Relaxed point defects in Cu6Zn3Sn3Se4S8 (Cm)

Each is one defect in a periodic cell, named by the atoms that it adds and removes. Nearby atoms may have rearranged, and its site needn't be the most stable one. Unless it was free, the lattice is the bulk crystal's, which may come from another functional.

One interstitial Ni atom (Cu24NiS32Se16Sn12Zn12, charge +1, atomic moments summing to 1 μB), loosely relaxed in HSE06:
97
Lattice="7.7995 -7.7428 -0.0052 7.7995 7.7428 -0.0052 3.8983 0 16.5707" pbc="T T T"
Se 7.846 -3.871 1.299
Se 3.948 0.003 1.297
Se 11.775 -0.004 1.29
Se 7.866 3.864 1.286
S 11.668 -3.874 1.405
S 7.74 -0.002 1.4
S 15.567 0.004 1.399
S 11.649 3.862 1.391
Sn 9.734 0.05 2.749
Sn 5.818 -3.887 2.785
Zn 9.781 -3.912 2.797
Sn 1.937 0.001 2.807
Zn 5.863 0.025 2.815
Zn 13.696 0.025 2.812
Sn 5.854 3.854 2.784
Zn 9.78 3.889 2.816
S 9.739 -5.774 4.231
S 5.735 -1.902 4.188
S 9.729 -1.95 4.157
S 13.724 -1.904 4.183
S 5.83 1.911 4.242
S 13.646 1.912 4.237
S 9.739 1.977 4.214
S 9.731 5.779 4.226
Cu 7.652 -1.942 5.271
Cu 11.802 -1.947 5.267
Cu 7.798 1.951 5.415
Cu 11.684 1.962 5.416
Cu 7.798 -5.753 5.461
Cu 3.834 -1.921 5.501
Cu 3.879 2.006 5.465
Cu 7.825 5.83 5.495
Ni 9.729 -1.844 6.66
Se 7.801 -3.802 6.914
Se 11.695 -3.799 6.932
Se 3.837 0.04 6.895
Se 7.913 -0.004 6.917
Se 11.577 -0.008 6.893
Se 15.655 0.037 6.905
Se 7.72 3.86 6.895
Se 11.774 3.861 6.911
Sn 5.844 -0.04 8.426
Sn 13.629 -0.04 8.418
Sn 9.738 3.862 8.415
Zn 13.665 -3.866 8.481
Zn 17.563 -0.016 8.472
Zn 13.664 3.878 8.479
Sn 9.74 -3.895 8.573
Zn 9.768 0.016 8.618
S 5.867 1.946 9.826
S 13.658 1.947 9.819
S 9.763 5.823 9.844
S 9.765 -5.885 9.913
S 5.868 -1.976 9.874
S 13.656 -1.976 9.868
S 9.76 1.939 9.901
S 9.762 -1.913 9.979
Cu 11.744 -5.722 11.103
Cu 11.737 -2.059 11.144
Cu 7.783 -1.833 11.149
Cu 15.617 -1.834 11.078
Cu 7.785 1.821 11.101
Cu 15.578 1.796 11.094
Cu 11.737 2.051 11.093
Cu 11.705 5.677 11.084
Se 7.849 -3.899 12.43
Se 3.968 -0.023 12.428
Se 11.769 0.007 12.429
Se 7.858 3.868 12.423
S 11.672 -3.9 12.499
S 7.75 0.006 12.507
S 15.557 -0.022 12.489
S 11.663 3.865 12.494
Zn 9.8 -3.886 13.932
Sn 13.63 -3.882 13.911
Sn 9.723 -0.005 13.902
Zn 13.706 -0.013 13.941
Sn 17.525 -0.012 13.891
Zn 9.8 3.864 13.933
Sn 13.615 3.859 13.913
Zn 5.895 -0.009 13.957
S 9.755 -5.791 15.322
S 9.75 -1.975 15.318
S 5.853 -1.918 15.338
S 13.652 -1.917 15.333
S 5.853 1.901 15.34
S 13.652 1.891 15.329
S 9.751 1.959 15.324
S 9.754 5.771 15.324
Cu 11.697 1.797 16.549
Cu 15.603 2.058 16.545
Cu 11.698 -5.938 16.555
Cu 7.804 -2.069 16.561
Cu 15.604 -2.075 16.55
Cu 11.693 -1.808 16.551
Cu 7.803 2.067 16.557
Cu 11.698 5.939 16.558

One interstitial Ni atom (Cu24NiS32Se16Sn12Zn12), loosely relaxed in HSE06:
97
Lattice="7.7995 -7.7428 -0.0052 7.7995 7.7428 -0.0052 3.8983 0 16.5707" pbc="T T T"
Cu 7.795 -5.938 -0.002
Cu 3.901 -2.067 -0.001
Cu 11.692 -2.065 -0.009
Cu 3.901 2.065 -0.003
Cu 7.796 5.936 -0.004
Se 7.852 -3.87 1.303
Se 3.955 0 1.31
Se 11.757 0 1.303
Se 7.852 3.868 1.303
S 11.658 -3.872 1.407
S 7.758 -0.002 1.415
S 15.555 -0.002 1.408
S 11.657 3.869 1.408
Sn 5.831 -3.882 2.81
Zn 9.78 -3.874 2.822
Sn 1.932 -0.002 2.811
Zn 5.881 -0.003 2.835
Sn 9.736 -0.002 2.805
Zn 13.679 -0.002 2.831
Sn 5.831 3.877 2.81
Zn 9.779 3.871 2.823
S 9.726 -5.775 4.22
S 9.75 -1.973 4.218
S 5.837 -1.914 4.227
S 13.636 -1.903 4.231
S 5.837 1.909 4.226
S 13.636 1.899 4.232
S 9.752 1.969 4.218
S 9.726 5.772 4.221
Cu 3.882 -1.955 5.433
Cu 7.796 -1.946 5.423
Cu 7.798 1.95 5.418
Cu 3.881 1.959 5.429
Cu 7.788 -5.82 5.456
Cu 11.689 -1.933 5.456
Cu 11.689 1.938 5.456
Cu 7.786 5.825 5.456
Se 3.79 0.003 6.85
Se 7.896 0.002 6.848
Se 7.739 -3.872 6.891
Se 11.761 -3.872 6.909
Se 11.621 0.001 6.907
Se 15.668 0.001 6.926
Se 7.741 3.873 6.889
Se 11.763 3.873 6.912
Sn 5.838 -0.004 8.281
Sn 9.74 -3.878 8.418
Zn 13.671 -3.8 8.441
Sn 13.634 -0.003 8.416
Zn 13.671 3.795 8.448
Sn 9.74 3.871 8.418
Zn 9.743 -0.003 8.487
Zn 17.571 -0.003 8.495
S 9.761 -5.831 9.865
S 5.851 -2.092 9.883
S 9.761 -1.918 9.856
S 13.656 -1.948 9.864
S 9.758 1.913 9.857
S 13.657 1.941 9.866
S 5.853 2.091 9.882
S 9.761 5.825 9.865
Ni 5.998 0.008 10.61
Cu 11.718 -5.698 11.089
Cu 11.702 -2.062 11.098
Cu 7.808 -1.834 11.082
Cu 15.61 -1.826 11.09
Cu 7.807 1.829 11.094
Cu 15.609 1.822 11.094
Cu 11.702 2.058 11.095
Cu 11.715 5.693 11.089
Se 7.866 -3.877 12.444
Se 11.748 -0.001 12.416
Se 7.867 3.875 12.446
S 11.646 -3.874 12.514
Se 3.958 -0.003 12.452
S 7.727 -0.007 12.503
S 15.55 -0.003 12.492
S 11.647 3.868 12.514
Sn 13.618 -3.871 13.904
Sn 9.719 -0.002 13.914
Zn 13.688 -0.003 13.931
Sn 17.495 -0.002 13.925
Sn 13.618 3.863 13.904
Zn 9.796 -3.875 13.962
Zn 5.888 -0.004 13.989
Zn 9.797 3.87 13.963
S 9.746 -5.781 15.348
S 9.747 -1.962 15.342
S 5.849 -1.924 15.345
S 13.647 -1.908 15.328
S 5.848 1.916 15.345
S 13.646 1.902 15.328
S 9.747 1.957 15.341
S 9.746 5.776 15.349
Cu 11.696 -1.805 16.561
Cu 11.696 1.801 16.563
Cu 15.59 2.064 16.561
